Relaxed point defects in MgBe2S3 (Cc)

Each is one defect in a periodic cell, named by the atoms that it adds and removes. Nearby atoms may have rearranged, and its site needn't be the most stable one. Unless it was free, the lattice is the bulk crystal's, which may come from another functional.

Si in place of one S atom (Be16Mg8S23Si, charge -2), relaxed in r2SCAN:
48
Lattice="-5.0787 5.4885 5.8917 -5.0787 -5.4885 5.8917 7.4506 5.4885 5.8854" pbc="T T T"
Mg -0.913 -0.834 2.963
S -2.218 1.148 3.414
Si 0.922 2.398 3.684
Be -5.023 -0.881 5.842
Mg -1.771 1.069 5.757
Be 1.174 2.642 5.821
Be -1.893 4.579 5.802
Be 4.346 4.567 5.871
Mg -5.014 -4.436 6.034
S -2.98 -1.027 6.366
S 0.072 4.345 6.482
S -3.061 2.945 6.603
S 3.215 2.964 6.703
S 0.4 0.833 6.773
Be -6.097 -2.639 8.749
Mg -2.965 -1.099 8.806
Be -6.022 0.931 8.785
Be -2.942 2.746 8.782
Be 3.374 2.829 8.818
Mg 0.196 4.484 8.839
Be -2.869 6.392 8.754
Be 3.279 6.396 8.766
Be 0.264 0.862 8.87
S -4.015 1.068 9.345
S -0.836 6.568 9.381
S 2.268 1.148 9.49
S -0.629 -0.901 9.633
S -6.943 -0.835 9.57
S -0.933 2.495 9.58
S -7.131 2.598 9.563
S -3.709 4.511 9.596
S 2.478 4.6 9.592
S 2.183 8.045 9.574
Mg -3.939 0.905 11.719
Be -7.016 2.709 11.719
Be -0.786 2.684 11.706
Be -3.853 4.56 11.743
Be 2.372 8.186 11.736
Mg -0.796 6.483 11.751
S 1.303 9.909 12.348
S -1.856 4.382 12.35
S -7.775 0.87 12.493
S -1.652 0.889 12.513
S -5.003 2.935 12.526
S 1.185 3.02 12.462
S 1.518 6.404 12.522
Be -4.895 2.809 14.696
Mg -1.767 4.562 14.743

Si in place of one S atom (Be16Mg8S23Si), relaxed in r2SCAN:
48
Lattice="-5.0787 5.4885 5.8917 -5.0787 -5.4885 5.8917 7.4506 5.4885 5.8854" pbc="T T T"
Mg -0.929 -0.918 2.944
S -2.223 1.064 3.484
Si 0.85 2.151 3.787
S 0.475 1.119 5.831
Be 1.416 3.043 5.814
Be -1.887 4.545 5.802
Mg -5 -4.464 5.927
Be -5.075 -0.916 5.944
Mg -1.979 0.866 5.86
Be 4.403 4.626 5.922
S 0.108 4.471 6.484
S -3.093 -1.178 6.645
S -3.037 2.891 6.583
S 3.295 3.029 6.724
Be -2.937 2.671 8.712
Be -2.811 6.264 8.721
Be -6.188 -2.727 8.798
Be -6.05 0.918 8.82
Be 3.277 6.383 8.797
Be 3.363 2.874 8.859
Mg 0.236 4.513 8.857
Mg -3.036 -1.123 9.126
Be 0.228 0.919 9.312
S -4.044 1.059 9.41
S 2.224 1.126 9.367
S -0.824 6.607 9.353
S -3.666 4.435 9.457
S -6.945 -0.879 9.582
S -0.938 2.528 9.591
S -7.175 2.582 9.622
S 2.187 8.038 9.581
S -0.649 -0.885 9.653
S 2.486 4.595 9.681
Be -3.788 4.607 11.528
Mg -0.756 6.512 11.736
Be 2.379 8.166 11.741
Mg -3.948 1.092 11.797
Be -7.034 2.7 11.776
Be -0.805 2.704 11.769
S -1.863 4.431 12.302
S 1.341 9.914 12.335
S -7.784 0.847 12.495
S -1.651 0.911 12.543
S 1.176 2.947 12.519
S -5.022 3.125 12.518
S 1.516 6.4 12.568
Be -4.856 2.844 14.674
Mg -1.759 4.518 14.697

Si in place of one S atom (Be16Mg8S23Si, charge +2), loosely relaxed in r2SCAN:
48
Lattice="-5.0787 5.4885 5.8917 -5.0787 -5.4885 5.8917 7.4506 5.4885 5.8854" pbc="T T T"
Mg -0.852 -1.049 2.842
S -1.5 1.269 3.477
Si 0.715 1.86 3.922
Be -1.916 4.54 5.841
Mg -5.016 -4.482 5.868
Be -5.011 -0.813 5.886
Mg -1.88 0.88 5.905
Be 4.403 4.605 5.88
S 0.601 1.035 6.02
Be 1.301 2.996 6.071
S 0.073 4.503 6.533
S -3.051 -1.149 6.574
S -3.028 2.865 6.562
S 3.264 3.053 6.7
Be -6.425 -2.38 8.532
Be -2.91 2.589 8.703
Be -2.896 6.113 8.695
Be 3.041 6.409 8.673
Be -6.038 0.981 8.796
Be 3.357 2.888 8.829
Mg 0.18 4.586 8.927
Mg -3.129 -1.214 9.026
Be 0.199 0.9 9.295
S 2.195 1.16 9.336
S -4.035 0.994 9.394
S -0.971 6.666 9.407
S -3.659 4.32 9.495
S -0.725 -0.896 9.625
S -6.974 -0.784 9.588
S -0.926 2.524 9.582
S -7.192 2.593 9.608
S 2.542 4.675 9.63
S 2.186 8.03 9.564
Be -3.744 4.47 11.576
Be -0.785 2.72 11.725
Be 2.392 8.15 11.724
Mg -3.877 1.066 11.772
Be -7.027 2.683 11.76
Mg -0.768 6.511 11.785
S -1.824 4.396 12.322
S 1.338 9.895 12.259
S 1.246 3.028 12.405
S -7.829 0.839 12.502
S -5.019 3.049 12.525
S -1.549 0.924 12.577
S 1.524 6.423 12.552
Be -4.928 2.843 14.66
Mg -1.826 4.559 14.705

Si in place of one S atom (Be16Mg8S23Si, charge +4), loosely relaxed in r2SCAN:
48
Lattice="-5.0787 5.4885 5.8917 -5.0787 -5.4885 5.8917 7.4506 5.4885 5.8854" pbc="T T T"
Mg -1.02 -0.844 2.942
S -2.148 1.196 3.539
S 0.928 2.742 3.713
Mg -1.844 1.375 5.843
Be 4.255 4.671 5.876
Be 1.18 2.729 5.985
Be -2.067 4.681 5.959
Si -2.096 -2.504 6.061
S 0.015 4.505 6.428
S 6.245 4.441 6.476
S 0.306 0.956 6.71
S -3.197 3.084 6.737
S 3.105 3.095 6.731
Mg -2.76 -1.072 8.407
Be -6.208 -2.628 8.77
Be -2.88 3.021 8.828
Be 3.296 6.527 8.845
Be -6.12 1.013 8.851
Be 0.186 1.002 8.856
Be 3.208 2.932 8.873
Mg 0.188 4.645 8.916
Be -2.894 6.431 8.865
S -4.067 0.879 9.37
S 2.186 1.231 9.442
S -0.952 6.712 9.446
S -0.698 -0.791 9.609
S -0.976 2.634 9.601
S 2.148 8.097 9.646
S -6.997 -0.794 9.68
S -7.231 2.682 9.739
S -3.83 4.702 9.65
S 2.486 4.728 9.731
Be -4.946 -0.858 10.217
Be 1.894 4.757 11.687
Mg 2.218 1.031 11.801
Mg -3.791 1.115 11.797
Be -0.852 2.767 11.766
Be -3.885 4.701 11.764
Mg -0.899 6.582 11.846
Be 2.246 8.276 11.76
S -1.918 4.452 12.37
S -7.958 1.008 12.617
S -1.595 0.986 12.61
S -5.027 3.025 12.559
S 1.186 3.071 12.571
S 1.426 6.503 12.63
Mg -1.921 4.614 14.734
Be -4.909 2.912 14.809

Si in place of one S atom (Be16Mg8S23Si, charge -1, atomic moments summing to 0.4 μB), relaxed in r2SCAN:
48
Lattice="-5.0787 5.4885 5.8917 -5.0787 -5.4885 5.8917 7.4506 5.4885 5.8854" pbc="T T T"
Mg -0.949 -0.901 2.943
S -2.112 1.154 3.478
Si 0.956 2.363 3.664
Be 1.242 2.715 5.842
Be -1.892 4.556 5.8
Mg -1.911 0.967 5.863
Be 4.358 4.587 5.868
Mg -5.034 -4.453 5.965
S -3.05 -1.111 6.458
S 0.085 4.367 6.472
S -3.074 2.94 6.617
S 0.366 0.882 6.681
S 3.229 2.98 6.696
Be -6.087 -2.592 8.702
Be -2.847 6.314 8.735
Be -6.048 0.936 8.796
Be 0.237 0.896 8.814
Be -2.95 2.769 8.781
Be 3.358 2.838 8.819
Mg 0.225 4.487 8.839
Be 3.348 6.419 8.79
Mg -2.968 -0.992 8.876
S -4.044 1.102 9.391
S 2.238 1.152 9.436
S -0.836 6.564 9.374
S -0.64 -0.895 9.617
S -6.944 -0.842 9.565
S -0.949 2.509 9.566
S -7.164 2.581 9.591
S -3.737 4.53 9.589
S 2.509 4.625 9.605
S 2.2 8.042 9.578
Be -7.03 2.672 11.744
Be -0.805 2.688 11.702
Be -3.869 4.576 11.733
Be 2.391 4.601 11.736
Mg -0.79 6.48 11.75
Be 2.366 8.182 11.735
Mg -3.926 0.952 11.778
S -1.875 4.388 12.334
S 1.299 9.905 12.333
S -7.799 0.836 12.489
S -1.626 0.897 12.534
S -5.026 2.964 12.533
S 1.171 3.006 12.45
S 1.515 6.404 12.536
Be -4.891 2.805 14.689
Mg -1.774 4.563 14.725

Si in place of one S atom (Be16Mg8S23Si, charge +1, atomic moments summing to 0.5 μB), relaxed in r2SCAN:
48
Lattice="-5.0787 5.4885 5.8917 -5.0787 -5.4885 5.8917 7.4506 5.4885 5.8854" pbc="T T T"
Mg -0.944 -0.985 2.901
S -2.145 1.053 3.473
Si 0.907 2.127 3.868
S 0.523 1.132 5.849
Be -1.885 4.515 5.805
Mg -5.013 -4.494 5.868
Be -5.054 -0.897 5.922
Mg -1.961 0.855 5.864
Be 1.4 3.07 5.927
Be 4.412 4.632 5.909
S 0.094 4.503 6.52
S -3.082 -1.182 6.632
S -3.029 2.874 6.574
S 3.301 3.049 6.729
Be -2.857 6.158 8.631
Be -6.294 -2.71 8.685
Be -2.927 2.661 8.699
Be -6.043 0.919 8.8
Be 3.304 6.392 8.781
Be 3.354 2.88 8.857
Mg 0.206 4.577 8.904
Mg -3.018 -1.067 9.093
Be 0.228 0.931 9.305
S 2.225 1.123 9.325
S -4.049 1.072 9.414
S -0.939 6.67 9.374
S -3.692 4.415 9.454
S -6.9 -0.916 9.569
S -0.65 -0.873 9.645
S -0.931 2.543 9.578
S -7.189 2.554 9.617
S 2.181 8.017 9.564
S 2.493 4.62 9.668
Be -3.769 4.569 11.534
Be -0.805 2.696 11.745
Be 2.383 8.148 11.719
Mg -3.923 1.101 11.799
Be -7.03 2.694 11.762
Mg -0.761 6.518 11.764
S -1.848 4.419 12.3
S 1.347 9.894 12.303
S -7.805 0.827 12.456
S -1.627 0.914 12.54
S 1.204 2.942 12.481
S -5.026 3.12 12.512
S 1.52 6.393 12.556
Be -4.877 2.86 14.66
Mg -1.759 4.504 14.697

Si in place of one S atom (Be16Mg8S23Si, charge +3, atomic moments summing to 0.4 μB), loosely relaxed in r2SCAN:
48
Lattice="-5.0787 5.4885 5.8917 -5.0787 -5.4885 5.8917 7.4506 5.4885 5.8854" pbc="T T T"
Mg -0.884 -1.106 2.819
S -1.487 1.239 3.48
Si 0.609 1.808 3.989
Be -1.907 4.513 5.828
Mg -5.023 -4.495 5.863
Be -5.032 -0.824 5.873
Mg -1.947 0.868 5.927
Be 4.396 4.605 5.885
S 0.554 1.041 6.087
Be 1.348 2.92 6.353
S 0.119 4.476 6.476
S -3.073 -1.176 6.557
S -3.039 2.884 6.56
S 3.313 3.017 6.736
Be -6.528 -2.419 8.461
Be -2.918 2.64 8.685
Be -2.762 6.107 8.659
Be 2.98 6.394 8.652
Be -6.036 0.967 8.781
Be 3.372 2.865 8.86
Mg 0.198 4.575 8.904
Mg -3.102 -1.156 8.974
Be 0.172 0.901 9.307
S 2.174 1.155 9.338
S -4.038 1.037 9.381
S -0.935 6.666 9.404
S -3.682 4.423 9.505
S -0.739 -0.906 9.634
S -6.943 -0.821 9.57
S -0.952 2.542 9.561
S -7.193 2.555 9.627
S 2.543 4.662 9.623
S 2.188 8.032 9.556
Be -3.748 4.477 11.608
Be -0.807 2.717 11.705
Be 2.381 8.149 11.708
Mg -3.857 1.083 11.758
Be -7.013 2.678 11.759
Mg -0.742 6.478 11.786
S 1.33 9.887 12.245
S -1.833 4.393 12.324
S 1.22 3.012 12.367
S -7.821 0.837 12.501
S -5.018 3.056 12.522
S 1.54 6.414 12.546
S -1.548 0.917 12.579
Be -4.908 2.861 14.655
Mg -1.823 4.567 14.708
